Relaxed structures: P-3m1 PdTe2(0001) on F-43m ScPdSb(110)

10 cells of PdTe2(0001) on 5 of ScPdSb(110), with [14-50] along [1-11]; the film is strained by +4.4% and −4.8% in the plane and +0.9% along its normal. The learned potential PET-MAD placed the film on the substrate, for up to three pairs of terminations. DFT then relaxed up to 6 Å on each side of the interface, with the rest of the substrate held and the rest of the film rigid, and the same atoms of each slab alone.

The interface (80 Pd, 50 Sb, 50 Sc and 60 Te atoms), relaxed in r2SCAN+rVV10:
240
Lattice="-8.949 6.3279 0 -4.4745 -12.6558 0 0 0 50.4" pbc="T T F"
Sb -11.178 -6.425 7.263
Sb -6.704 -6.425 7.263
Sb -11.178 -0.097 7.263
Sb -6.704 -0.097 7.263
Sb -2.229 -0.097 7.263
Pd -4.469 -11.153 7.529
Sc -6.707 -9.55 7.549
Pd -8.944 -4.825 7.529
Pd -4.469 -4.825 7.529
Sc -11.181 -3.222 7.549
Sc -6.707 -3.222 7.549
Sc -2.232 -3.222 7.549
Pd -8.944 1.503 7.529
Pd -4.469 1.503 7.529
Sc -6.707 3.106 7.549
Sb -8.948 -9.485 9.65
Sb -4.473 -9.485 9.65
Sc -8.946 -6.338 9.622
Sc -4.471 -6.338 9.622
Sb -8.948 -3.157 9.65
Sb -4.473 -3.157 9.65
Sc -8.946 -0.01 9.622
Sc -4.471 -0.01 9.622
Sb -8.948 3.171 9.65
Sc -8.946 6.318 9.622
Pd -6.712 -7.912 9.685
Pd -11.186 -1.584 9.685
Pd -6.712 -1.584 9.685
Pd -2.237 -1.584 9.685
Pd -6.712 4.744 9.685
Pd -4.474 -11.074 11.89
Sc -6.712 -9.492 11.89
Sb -11.186 -6.328 11.89
Sb -6.712 -6.328 11.89
Sb -2.237 -6.328 11.89
Pd -8.949 -4.746 11.89
Pd -4.474 -4.746 11.89
Sc -11.186 -3.164 11.89
Sc -6.712 -3.164 11.89
Sc -2.237 -3.164 11.89
Sb -6.712 0 11.89
Sb -2.237 0 11.89
Pd -8.949 1.582 11.89
Pd -4.474 1.582 11.89
Sc -6.712 3.164 11.89
Sb -4.474 -9.492 14.128
Pd -6.712 -7.91 14.128
Sc -8.949 -6.328 14.128
Sc -4.474 -6.328 14.128
Sb -8.949 -3.164 14.128
Sb -4.474 -3.164 14.128
Pd -11.186 -1.582 14.128
Pd -6.712 -1.582 14.128
Pd -2.237 -1.582 14.128
Sc -8.949 0 14.128
Sc -4.474 0 14.128
Sc 0 0 14.128
Sb -8.949 3.164 14.128
Sb -4.474 3.164 14.128
Pd -6.712 4.746 14.128
Pd -4.474 -11.074 16.365
Sc -6.712 -9.492 16.365
Sb -11.186 -6.328 16.365
Sb -6.712 -6.328 16.365
Sb -2.237 -6.328 16.365
Pd -8.949 -4.746 16.365
Pd -4.474 -4.746 16.365
Sc -11.186 -3.164 16.365
Sc -6.712 -3.164 16.365
Sc -2.237 -3.164 16.365
Sb -6.712 0 16.365
Sb -2.237 0 16.365
Pd -8.949 1.582 16.365
Pd -4.474 1.582 16.365
Sc -6.712 3.164 16.365
Sb -4.474 -9.492 18.602
Pd -6.712 -7.91 18.602
Sc -8.949 -6.328 18.602
Sc -4.474 -6.328 18.602
Sb -8.949 -3.164 18.602
Sb -4.474 -3.164 18.602
Pd -11.186 -1.582 18.602
Pd -6.712 -1.582 18.602
Pd -2.237 -1.582 18.602
Sc -8.949 0 18.602
Sc -4.474 0 18.602
Sc 0 0 18.602
Sb -8.949 3.164 18.602
Sb -4.474 3.164 18.602
Pd -6.712 4.746 18.602
Pd -4.474 -11.074 20.839
Sc -6.712 -9.492 20.839
Sb -11.186 -6.328 20.839
Sb -6.712 -6.328 20.839
Sb -2.237 -6.328 20.839
Pd -8.949 -4.746 20.839
Pd -4.474 -4.746 20.839
Sc -11.186 -3.164 20.839
Sc -6.712 -3.164 20.839
Sc -2.237 -3.164 20.839
Sb -6.712 0 20.839
Sb -2.237 0 20.839
Pd -8.949 1.582 20.839
Pd -4.474 1.582 20.839
Sc -6.712 3.164 20.839
Sc -8.944 -0.043 23.04
Sb -8.942 3.174 23.035
Sb -8.953 -9.48 23.059
Sb -4.484 -9.502 23.078
Pd -11.185 -7.888 23.077
Pd -6.713 -7.897 23.059
Sc -8.955 -6.323 23.093
Sc -4.474 -6.338 23.08
Sb -8.956 -3.167 23.084
Sb -4.472 -3.172 23.073
Pd -11.199 -1.595 23.074
Pd -6.703 -1.594 23.065
Pd -2.235 -1.577 23.063
Sc -4.463 -0.005 23.077
Sc -0.003 -0.005 23.084
Pd -8.932 1.515 25.17
Pd -4.495 -11.105 25.297
Sc -6.716 -9.456 25.291
Sb -6.731 -6.288 25.298
Sb -2.247 -6.335 25.32
Pd -8.983 -4.753 25.305
Pd -4.471 -4.773 25.306
Sc -11.223 -3.168 25.338
Sc -2.206 -3.202 25.258
Sc -6.694 -3.149 25.328
Sb -6.649 0.023 25.292
Sb -2.223 -0.004 25.327
Pd -4.441 1.58 25.269
Sc -6.719 3.166 25.296
Sb -11.245 -6.336 25.355
Sb -8.977 -9.414 27.434
Sb -4.434 -3.061 27.401
Sb -8.883 -3.011 27.437
Sb -8.952 3.1 27.372
Sb -4.58 -9.502 27.481
Pd -6.765 -7.825 27.461
Pd -11.184 -1.561 27.499
Pd -2.201 -1.613 27.467
Pd -6.573 -1.442 27.497
Sc -8.885 0.052 27.476
Sc -4.511 -6.366 27.61
Sc -9.048 -6.275 27.594
Pd -6.817 4.75 27.58
Sc -4.235 0.235 27.721
Sc -4.673 -12.498 27.902
Te -11.238 -5.746 29.449
Te -6.741 -10.898 29.823
Te -4.541 -4.534 29.944
Te -3.422 -8.107 30.039
Te -7.464 -6.911 29.962
Te -5.651 -0.656 30.033
Te -6.424 3.191 30.009
Te -1.575 -1.826 30.08
Te -9.52 0.711 30.182
Te -8.56 -3.193 30.317
Pd -5.916 -8.634 31.348
Pd -9.967 -7.345 31.326
Pd -0.715 0.27 31.401
Pd -4.68 1.526 31.382
Pd -6.819 -4.82 31.513
Pd -10.899 -3.557 31.455
Pd -3.846 -2.246 31.487
Pd -8.71 2.881 31.497
Pd -2.805 -6.021 31.614
Pd -7.862 -0.936 31.584
Te -4.305 -10.279 32.721
Te -8.321 -8.997 32.714
Te -7.866 5.072 32.706
Te -5.131 -6.487 32.844
Te -9.26 -5.234 32.819
Te -6.137 -2.654 32.93
Te -3.091 -0.082 32.877
Te -7.004 1.276 32.87
Te -2.131 -3.803 32.975
Te -10.105 -1.358 32.983
Te -6.665 -10.568 35.238
Te -3.533 -8.037 35.238
Te -7.56 -6.771 35.238
Te -11.587 -5.506 35.238
Te -4.428 -4.24 35.238
Te -8.455 -2.974 35.238
Te -1.296 -1.709 35.238
Te -5.323 -0.443 35.238
Te -9.35 0.822 35.238
Te -6.218 3.353 35.238
Pd -4.97 -12.21 36.619
Pd -5.865 -8.413 36.619
Pd -9.892 -7.148 36.619
Pd -2.733 -5.882 36.619
Pd -6.76 -4.616 36.619
Pd -10.787 -3.351 36.619
Pd -3.628 -2.085 36.619
Pd -7.655 -0.82 36.619
Pd -4.522 1.712 36.619
Pd -8.55 2.977 36.619
Te -4.169 -10.056 37.999
Te -8.196 -8.79 37.999
Te -5.064 -6.259 37.999
Te -9.091 -4.994 37.999
Te -1.932 -3.728 37.999
Te -5.959 -2.462 37.999
Te -9.986 -1.197 37.999
Te -2.827 0.069 37.999
Te -6.854 1.334 37.999
Te -7.749 5.131 37.999
Te -6.528 -10.389 40.445
Te -3.396 -7.857 40.445
Te -7.423 -6.592 40.445
Te -11.45 -5.326 40.445
Te -4.291 -4.061 40.445
Te -8.318 -2.795 40.445
Te -1.158 -1.529 40.445
Te -5.186 -0.264 40.445
Te -9.213 1.002 40.445
Te -6.08 3.533 40.445
Pd -4.829 -12.02 41.805
Pd -5.724 -8.223 41.805
Pd -9.751 -6.957 41.805
Pd -2.592 -5.692 41.805
Pd -6.619 -4.426 41.805
Pd -10.646 -3.16 41.805
Pd -3.487 -1.895 41.805
Pd -7.514 -0.629 41.805
Pd -4.381 1.902 41.805
Pd -8.409 3.168 41.805
Te -4.025 -9.85 43.182
Te -8.052 -8.584 43.182
Te -4.92 -6.053 43.182
Te -8.947 -4.788 43.182
Te -1.788 -3.522 43.182
Te -5.815 -2.256 43.182
Te -9.842 -0.991 43.182
Te -2.683 0.275 43.182
Te -6.71 1.54 43.182
Te -7.605 5.337 43.182

The strained slab of P-3m1 PdTe2(0001) alone (30 Pd and 60 Te atoms), relaxed in r2SCAN+rVV10:
90
Lattice="-8.949 6.3279 0 -4.4745 -12.6558 0 0 0 26.88" pbc="T T F"
Te -6.792 -10.775 6.88
Te -3.66 -8.244 6.88
Te -7.687 -6.978 6.88
Te -11.714 -5.713 6.88
Te -4.554 -4.447 6.88
Te -8.582 -3.182 6.88
Te -1.422 -1.916 6.88
Te -5.449 -0.65 6.88
Te -9.476 0.615 6.88
Te -6.344 3.146 6.88
Pd -5.992 -8.607 8.253
Pd -10.019 -7.341 8.253
Pd -2.86 -6.075 8.253
Pd -6.887 -4.81 8.253
Pd -10.914 -3.544 8.253
Pd -3.755 -2.279 8.253
Pd -7.782 -1.013 8.253
Pd -0.623 0.253 8.253
Pd -4.65 1.518 8.253
Pd -8.677 2.784 8.253
Te -4.299 -10.239 9.609
Te -8.326 -8.973 9.609
Te -5.194 -6.442 9.609
Te -9.221 -5.176 9.609
Te -2.062 -3.911 9.609
Te -6.089 -2.645 9.609
Te -10.116 -1.38 9.609
Te -2.957 -0.114 9.609
Te -6.984 1.152 9.609
Te -7.879 4.948 9.609
Te -6.621 -10.561 12.057
Te -3.488 -8.03 12.057
Te -7.515 -6.764 12.057
Te -11.542 -5.498 12.057
Te -4.383 -4.233 12.057
Te -8.41 -2.967 12.057
Te -1.251 -1.702 12.057
Te -5.278 -0.436 12.057
Te -9.305 0.83 12.057
Te -6.173 3.361 12.057
Pd -4.925 -12.203 13.438
Pd -5.82 -8.406 13.438
Pd -9.847 -7.14 13.438
Pd -2.688 -5.875 13.438
Pd -6.715 -4.609 13.438
Pd -10.742 -3.344 13.438
Pd -3.583 -2.078 13.438
Pd -7.61 -0.812 13.438
Pd -4.478 1.719 13.438
Pd -8.505 2.984 13.438
Te -4.124 -10.049 14.818
Te -8.152 -8.783 14.818
Te -5.019 -6.252 14.818
Te -9.046 -4.986 14.818
Te -1.887 -3.721 14.818
Te -5.914 -2.455 14.818
Te -9.941 -1.19 14.818
Te -2.782 0.076 14.818
Te -6.809 1.342 14.818
Te -7.704 5.138 14.818
Te -6.483 -10.381 17.264
Te -3.351 -7.85 17.264
Te -7.378 -6.585 17.264
Te -11.405 -5.319 17.264
Te -4.246 -4.053 17.264
Te -8.273 -2.788 17.264
Te -1.114 -1.522 17.264
Te -5.141 -0.257 17.264
Te -9.168 1.009 17.264
Te -6.036 3.54 17.264
Pd -4.784 -12.012 18.624
Pd -5.679 -8.216 18.624
Pd -9.706 -6.95 18.624
Pd -2.547 -5.684 18.624
Pd -6.574 -4.419 18.624
Pd -10.601 -3.153 18.624
Pd -3.442 -1.888 18.624
Pd -7.469 -0.622 18.624
Pd -4.337 1.909 18.624
Pd -8.364 3.175 18.624
Te -3.981 -9.843 20
Te -8.008 -8.577 20
Te -4.875 -6.046 20
Te -8.903 -4.78 20
Te -1.743 -3.515 20
Te -5.77 -2.249 20
Te -9.798 -0.984 20
Te -2.638 0.282 20
Te -6.665 1.548 20
Te -7.56 5.344 20
